Relaxed structures: R3m MoS2(0001) on I4/mmm Ca4As2O(001)

12 cells of MoS2(0001) on 5 of Ca4As2O(001), with [1-210] along [1-10]; the film is strained by +0.8% and −3.0% in the plane and +1.0% along its normal. The learned potential PET-MAD placed the film on the substrate, for up to three pairs of terminations. DFT then relaxed up to 6 Å on each side of the interface, with the rest of the substrate held and the rest of the film rigid, and the same atoms of each slab alone.

The strained slab of R3m MoS2(0001) alone (48 Mo and 96 S atoms), relaxed in r2SCAN+rVV10:
144
Lattice="4.5304 4.5304 0 -13.591 9.0607 0 0 0 35.84" pbc="T T F"
S 0.647 2.26 7.061
S -2.373 3.014 7.061
S -5.393 3.77 7.061
S 2.912 4.525 7.061
S -0.108 5.28 7.061
S -3.128 6.035 7.061
S -6.149 6.79 7.061
S -9.169 7.545 7.061
S -12.189 8.301 7.062
S -3.883 9.055 7.061
S -6.902 9.81 7.06
S -9.924 10.565 7.061
Mo -1.108 1.747 8.624
Mo 1.157 4.012 8.624
Mo -1.863 4.767 8.624
Mo -4.883 5.522 8.624
Mo -7.904 6.277 8.624
Mo 0.402 7.032 8.624
Mo -2.618 7.787 8.624
Mo -5.638 8.542 8.624
Mo -8.659 9.297 8.624
Mo -11.679 10.053 8.625
Mo -6.394 11.563 8.624
Mo -9.414 12.318 8.624
S 0.646 2.261 10.187
S -2.373 3.015 10.187
S -5.393 3.771 10.187
S 2.912 4.526 10.187
S -0.109 5.281 10.187
S -3.129 6.036 10.187
S -6.149 6.791 10.187
S -9.17 7.546 10.187
S -12.189 8.301 10.187
S -3.884 9.056 10.187
S -6.904 9.811 10.187
S -9.924 10.566 10.187
S 0.11 0.537 13.224
S 2.375 2.802 13.224
S -0.645 3.557 13.224
S -3.665 4.312 13.224
S -6.686 5.067 13.224
S 1.62 5.822 13.224
S -1.4 6.577 13.224
S -4.42 7.332 13.224
S -7.441 8.088 13.224
S -10.461 8.843 13.224
S -5.176 10.353 13.224
S -8.196 11.108 13.224
Mo 0.621 2.29 14.788
Mo -2.4 3.045 14.788
Mo -5.42 3.8 14.788
Mo 2.886 4.555 14.788
Mo -0.134 5.31 14.788
Mo -3.155 6.065 14.788
Mo -6.175 6.821 14.788
Mo -9.195 7.576 14.788
Mo -12.215 8.331 14.788
Mo -3.91 9.086 14.788
Mo -6.93 9.841 14.788
Mo -9.95 10.596 14.788
S 0.11 0.537 16.352
S 2.375 2.802 16.352
S -0.645 3.557 16.352
S -3.665 4.312 16.352
S -6.685 5.067 16.352
S 1.621 5.822 16.352
S -1.4 6.577 16.352
S -4.42 7.332 16.352
S -7.44 8.088 16.352
S -10.46 8.843 16.352
S -5.175 10.353 16.352
S -8.195 11.108 16.352
S -1.149 1.795 19.49
S 1.117 4.061 19.49
S -1.904 4.816 19.49
S -4.924 5.571 19.49
S -7.944 6.326 19.49
S 0.362 7.081 19.49
S -2.659 7.836 19.49
S -5.679 8.591 19.49
S -8.699 9.346 19.49
S -11.719 10.101 19.49
S -6.434 11.611 19.49
S -9.454 12.366 19.49
Mo 0.117 0.528 21.055
Mo 2.382 2.793 21.055
Mo -0.638 3.549 21.055
Mo -3.658 4.304 21.055
Mo -6.678 5.059 21.055
Mo 1.627 5.814 21.055
Mo -1.393 6.569 21.055
Mo -4.413 7.324 21.055
Mo -7.433 8.079 21.055
Mo -10.454 8.834 21.055
Mo -5.168 10.344 21.055
Mo -8.188 11.099 21.055
S -1.148 1.795 22.618
S 1.117 4.061 22.618
S -1.903 4.816 22.618
S -4.923 5.571 22.618
S -7.944 6.326 22.618
S 0.362 7.081 22.618
S -2.658 7.836 22.618
S -5.678 8.591 22.618
S -8.699 9.346 22.618
S -11.719 10.101 22.618
S -6.433 11.611 22.618
S -9.454 12.366 22.618
S 0.577 2.341 25.653
S -2.443 3.096 25.653
S -5.464 3.851 25.653
S 2.842 4.606 25.653
S -0.178 5.361 25.653
S -3.198 6.116 25.653
S -6.219 6.871 25.653
S -9.239 7.626 25.653
S -12.259 8.381 25.653
S -3.954 9.136 25.653
S -6.974 9.891 25.653
S -9.994 10.646 25.653
Mo -1.178 1.827 27.216
Mo 1.087 4.092 27.216
Mo -1.933 4.847 27.216
Mo -4.953 5.602 27.216
Mo -7.974 6.357 27.216
Mo 0.332 7.112 27.216
Mo -2.688 7.867 27.216
Mo -5.708 8.622 27.216
Mo -8.729 9.377 27.216
Mo -11.749 10.132 27.216
Mo -6.464 11.642 27.216
Mo -9.484 12.397 27.216
S 0.577 2.339 28.78
S -2.443 3.094 28.78
S -5.463 3.849 28.78
S 2.842 4.604 28.78
S -0.178 5.359 28.78
S -3.198 6.114 28.78
S -6.218 6.87 28.78
S -9.239 7.625 28.78
S -12.259 8.38 28.78
S -3.953 9.135 28.78
S -6.974 9.89 28.78
S -9.994 10.645 28.78
